Relaxed structures from a DFT study of CHCCHCHCHO adsorbed on Mo(110)

They can include metastable forms and reference structures, such as a clean host or a free molecule. Learned potentials proposed many of the starting structures, and made any amorphous part.

A slab (C5H4Mo64O), relaxed in rev-vdW-DF2 with the first 32 atoms held:
74
Lattice="10.9074 0 0 -3.6358 10.2836 0 0 0 22.5" pbc="T T F"
Mo 0 0 6
Mo 2.727 0 6
Mo 5.454 0 6
Mo 8.181 0 6
Mo -0.909 2.571 6
Mo 1.818 2.571 6
Mo 4.545 2.571 6
Mo 7.272 2.571 6
Mo -1.818 5.142 6
Mo 0.909 5.142 6
Mo 3.636 5.142 6
Mo 6.363 5.142 6
Mo -2.727 7.713 6
Mo 0 7.713 6
Mo 2.727 7.713 6
Mo 5.454 7.713 6
Mo 0.909 1.285 8.226
Mo 3.636 1.285 8.226
Mo 6.363 1.285 8.226
Mo 9.089 1.285 8.226
Mo 0 3.856 8.226
Mo 2.727 3.856 8.226
Mo 5.454 3.856 8.226
Mo 8.181 3.856 8.226
Mo -0.909 6.427 8.226
Mo 1.818 6.427 8.226
Mo 4.545 6.427 8.226
Mo 7.272 6.427 8.226
Mo -1.818 8.998 8.226
Mo 0.909 8.998 8.226
Mo 3.636 8.998 8.226
Mo 6.363 8.998 8.226
Mo 1.812 2.555 10.441
Mo 7.29 2.602 10.425
Mo 6.373 5.181 10.423
Mo 8.174 0.012 10.473
Mo -0.903 2.559 10.456
Mo 4.549 2.57 10.486
Mo -1.809 5.141 10.457
Mo 0.911 5.136 10.47
Mo 3.657 5.129 10.479
Mo -2.726 7.723 10.467
Mo -0.014 7.701 10.452
Mo 2.726 7.724 10.486
Mo 5.432 7.74 10.455
Mo -0.907 10.269 10.468
Mo 1.826 10.279 10.491
Mo 7.268 10.274 10.457
Mo 0.892 1.28 12.597
Mo 3.588 1.27 12.646
Mo 9.135 1.272 12.615
Mo 0.003 3.84 12.616
Mo 8.223 3.84 12.58
Mo 5.57 3.852 12.641
Mo -0.937 6.419 12.613
Mo 1.743 6.387 12.569
Mo 7.276 6.415 12.561
Mo -1.802 8.983 12.602
Mo 0.855 8.974 12.647
Mo 6.305 8.978 12.594
Mo 6.421 1.275 12.654
Mo 2.666 3.837 12.708
Mo 4.49 6.377 12.656
Mo 3.601 8.918 12.735
C 4.151 4.775 14.139
C 4.185 3.338 14.177
O 2.253 9.068 14.364
C 5.101 1.056 14.47
C 6.196 0.115 14.648
H 4.065 0.62 14.65
C 5.247 2.499 14.669
H 4.235 5.366 15.07
H 5.957 2.886 15.412
H 6.926 0.243 15.455

A slab (C5H4Mo64O), relaxed in rev-vdW-DF2 with the first 32 atoms held:
74
Lattice="10.9074 0 0 -3.6358 10.2836 0 0 0 22.5" pbc="T T F"
Mo 0 0 6
Mo 2.727 0 6
Mo 5.454 0 6
Mo 8.181 0 6
Mo -0.909 2.571 6
Mo 1.818 2.571 6
Mo 4.545 2.571 6
Mo 7.272 2.571 6
Mo -1.818 5.142 6
Mo 0.909 5.142 6
Mo 3.636 5.142 6
Mo 6.363 5.142 6
Mo -2.727 7.713 6
Mo 0 7.713 6
Mo 2.727 7.713 6
Mo 5.454 7.713 6
Mo 0.909 1.285 8.226
Mo 3.636 1.285 8.226
Mo 6.363 1.285 8.226
Mo 9.089 1.285 8.226
Mo 0 3.856 8.226
Mo 2.727 3.856 8.226
Mo 5.454 3.856 8.226
Mo 8.181 3.856 8.226
Mo -0.909 6.427 8.226
Mo 1.818 6.427 8.226
Mo 4.545 6.427 8.226
Mo 7.272 6.427 8.226
Mo -1.818 8.998 8.226
Mo 0.909 8.998 8.226
Mo 3.636 8.998 8.226
Mo 6.363 8.998 8.226
Mo 6.388 5.156 10.434
Mo -0.002 7.688 10.45
Mo 5.466 7.707 10.448
Mo -0.941 10.266 10.426
Mo 5.448 0.001 10.474
Mo 8.171 0.026 10.456
Mo 10.9 0.006 10.451
Mo -0.907 2.577 10.467
Mo 1.819 2.582 10.464
Mo 4.559 2.577 10.478
Mo 7.256 2.581 10.477
Mo 0.929 5.122 10.468
Mo 3.643 5.133 10.491
Mo 9.093 5.129 10.476
Mo -2.722 7.714 10.454
Mo 2.717 7.71 10.48
Mo 3.502 1.279 12.541
Mo 0.875 1.302 12.619
Mo 9.1 1.29 12.586
Mo 8.157 3.842 12.596
Mo 0.079 3.871 12.607
Mo 5.49 3.872 12.643
Mo -0.913 6.44 12.578
Mo 4.634 6.417 12.591
Mo 7.285 6.422 12.604
Mo 3.761 8.936 12.61
Mo -1.833 8.991 12.592
Mo 6.374 8.991 12.607
Mo 2.728 3.946 12.727
Mo 1.9 6.492 12.687
Mo 0.792 9.035 12.651
Mo 6.319 1.231 12.824
C 2.272 8.229 14.117
C 2.229 9.676 14.127
O 4.264 3.415 14.321
C 4.631 2.06 14.351
H 3.726 1.381 14.588
C 6.353 0.39 15.047
C 5.822 1.693 15.082
H 2.299 7.706 15.086
H 7.219 0.157 15.676
H 6.325 2.471 15.662

A slab (C5H4Mo64O), relaxed in rev-vdW-DF2 with the first 32 atoms held:
74
Lattice="10.9074 0 0 -3.6358 10.2836 0 0 0 22.5" pbc="T T F"
Mo 0 0 6
Mo 2.727 0 6
Mo 5.454 0 6
Mo 8.181 0 6
Mo -0.909 2.571 6
Mo 1.818 2.571 6
Mo 4.545 2.571 6
Mo 7.272 2.571 6
Mo -1.818 5.142 6
Mo 0.909 5.142 6
Mo 3.636 5.142 6
Mo 6.363 5.142 6
Mo -2.727 7.713 6
Mo 0 7.713 6
Mo 2.727 7.713 6
Mo 5.454 7.713 6
Mo 0.909 1.285 8.226
Mo 3.636 1.285 8.226
Mo 6.363 1.285 8.226
Mo 9.089 1.285 8.226
Mo 0 3.856 8.226
Mo 2.727 3.856 8.226
Mo 5.454 3.856 8.226
Mo 8.181 3.856 8.226
Mo -0.909 6.427 8.226
Mo 1.818 6.427 8.226
Mo 4.545 6.427 8.226
Mo 7.272 6.427 8.226
Mo -1.818 8.998 8.226
Mo 0.909 8.998 8.226
Mo 3.636 8.998 8.226
Mo 6.363 8.998 8.226
Mo 0.015 0.016 10.436
Mo 7.262 2.542 10.433
Mo 3.627 5.131 10.435
Mo 6.343 5.113 10.438
Mo 0.016 7.733 10.446
Mo 2.732 0.006 10.473
Mo 1.813 2.579 10.474
Mo 4.543 2.563 10.475
Mo 9.991 2.575 10.487
Mo 9.084 5.149 10.471
Mo 0.902 5.152 10.484
Mo -2.714 7.739 10.452
Mo 2.742 7.705 10.482
Mo 5.461 7.722 10.456
Mo 1.828 10.276 10.467
Mo 4.563 10.269 10.489
Mo 0.898 1.296 12.611
Mo 3.646 1.275 12.597
Mo 6.4 1.275 12.603
Mo 9.115 1.284 12.604
Mo 2.698 3.864 12.6
Mo 5.441 3.851 12.579
Mo 1.827 6.401 12.62
Mo 7.288 6.452 12.589
Mo -1.845 9.014 12.585
Mo 0.918 8.965 12.604
Mo 8.182 3.825 12.659
Mo -0.004 3.862 12.702
Mo -0.879 6.436 12.655
Mo 4.538 6.4 12.658
Mo 3.601 9.046 12.668
Mo 6.397 8.998 12.69
C 8.364 5.496 14.144
C -1.304 4.807 14.235
O 5.045 8.316 14.207
C 5.981 6.08 14.7
C 4.88 7.023 14.735
C 7.412 6.375 14.795
H 5.68 5.065 15.02
H -0.917 4.546 15.234
H 7.745 7.239 15.379
H 4.07 6.946 15.464

A slab (C5H4Mo64O), relaxed in rev-vdW-DF2 with the first 32 atoms held:
74
Lattice="10.9074 0 0 -3.6358 10.2836 0 0 0 22.5" pbc="T T F"
Mo 0 0 6
Mo 2.727 0 6
Mo 5.454 0 6
Mo 8.181 0 6
Mo -0.909 2.571 6
Mo 1.818 2.571 6
Mo 4.545 2.571 6
Mo 7.272 2.571 6
Mo -1.818 5.142 6
Mo 0.909 5.142 6
Mo 3.636 5.142 6
Mo 6.363 5.142 6
Mo -2.727 7.713 6
Mo 0 7.713 6
Mo 2.727 7.713 6
Mo 5.454 7.713 6
Mo 0.909 1.285 8.226
Mo 3.636 1.285 8.226
Mo 6.363 1.285 8.226
Mo 9.089 1.285 8.226
Mo 0 3.856 8.226
Mo 2.727 3.856 8.226
Mo 5.454 3.856 8.226
Mo 8.181 3.856 8.226
Mo -0.909 6.427 8.226
Mo 1.818 6.427 8.226
Mo 4.545 6.427 8.226
Mo 7.272 6.427 8.226
Mo -1.818 8.998 8.226
Mo 0.909 8.998 8.226
Mo 3.636 8.998 8.226
Mo 6.363 8.998 8.226
Mo -0.893 2.596 10.448
Mo 3.622 5.133 10.443
Mo 2.715 7.686 10.449
Mo 0.004 0.019 10.455
Mo 2.727 -0.001 10.453
Mo 8.186 0.008 10.472
Mo 1.816 2.57 10.47
Mo 4.546 2.575 10.453
Mo 7.28 2.567 10.471
Mo 0.895 5.144 10.472
Mo 6.361 5.142 10.451
Mo 9.086 5.145 10.458
Mo -0.005 7.709 10.461
Mo 5.434 7.727 10.467
Mo 8.174 7.711 10.467
Mo 1.833 10.276 10.484
Mo 0.906 1.279 12.602
Mo 3.635 1.287 12.611
Mo 9.094 1.284 12.645
Mo -0.017 3.845 12.597
Mo 2.718 3.835 12.576
Mo 5.457 3.851 12.595
Mo 8.164 3.875 12.602
Mo -0.87 6.446 12.616
Mo 4.586 6.386 12.616
Mo 7.334 6.376 12.606
Mo 1.822 6.479 12.627
Mo -1.817 9.005 12.609
Mo 0.816 9.048 12.61
Mo 6.332 1.31 12.674
Mo 3.541 9.009 12.722
Mo 6.402 8.962 12.678
C 5.058 9.857 14.109
C 7.587 0.457 14.207
O 3.443 7.361 14.178
C 4.577 6.822 14.783
C 5.916 9.031 14.927
C 5.743 7.626 15.014
H 7.214 0.698 15.217
H 4.381 5.962 15.428
H 6.535 7.077 15.54
H 6.732 9.479 15.501

A slab (C5H4Mo64O), relaxed in rev-vdW-DF2 with the first 32 atoms held:
74
Lattice="10.9074 0 0 -3.6358 10.2836 0 0 0 22.5" pbc="T T F"
Mo 0 0 6
Mo 2.727 0 6
Mo 5.454 0 6
Mo 8.181 0 6
Mo -0.909 2.571 6
Mo 1.818 2.571 6
Mo 4.545 2.571 6
Mo 7.272 2.571 6
Mo -1.818 5.142 6
Mo 0.909 5.142 6
Mo 3.636 5.142 6
Mo 6.363 5.142 6
Mo -2.727 7.713 6
Mo 0 7.713 6
Mo 2.727 7.713 6
Mo 5.454 7.713 6
Mo 0.909 1.285 8.226
Mo 3.636 1.285 8.226
Mo 6.363 1.285 8.226
Mo 9.089 1.285 8.226
Mo 0 3.856 8.226
Mo 2.727 3.856 8.226
Mo 5.454 3.856 8.226
Mo 8.181 3.856 8.226
Mo -0.909 6.427 8.226
Mo 1.818 6.427 8.226
Mo 4.545 6.427 8.226
Mo 7.272 6.427 8.226
Mo -1.818 8.998 8.226
Mo 0.909 8.998 8.226
Mo 3.636 8.998 8.226
Mo 6.363 8.998 8.226
Mo 1.826 2.588 10.414
Mo 0.91 5.14 10.443
Mo 3.64 5.151 10.449
Mo -0.009 7.685 10.408
Mo 8.16 7.695 10.449
Mo 2.726 0.004 10.491
Mo 5.45 0.005 10.507
Mo -0.895 2.56 10.478
Mo 4.559 2.573 10.464
Mo 7.28 2.561 10.464
Mo 6.364 5.138 10.468
Mo 9.086 5.125 10.458
Mo 2.722 7.724 10.469
Mo 5.447 7.708 10.457
Mo 4.552 10.28 10.496
Mo 7.271 10.276 10.486
Mo 3.617 1.441 12.64
Mo 8.178 3.827 12.61
Mo 0 3.864 12.607
Mo 2.727 3.877 12.578
Mo 5.474 3.899 12.568
Mo -0.894 6.372 12.572
Mo 1.815 6.439 12.597
Mo 7.276 6.431 12.589
Mo 4.57 6.468 12.603
Mo -1.788 8.908 12.611
Mo 3.67 8.977 12.62
Mo 6.352 1.206 12.701
Mo 0.975 1.349 12.679
Mo 9.042 1.292 12.668
Mo 0.885 8.884 12.697
Mo 6.432 9.027 12.731
C -2.938 10.013 14.126
C 10.366 0.459 14.194
O 4.821 0.975 14.298
C 1.991 0.189 14.598
C -0.484 9.49 14.587
C 0.911 9.935 14.661
H 10.065 0.871 15.173
H -0.656 8.603 15.213
H 2.029 0.986 15.358
H 1.552 9.552 15.462
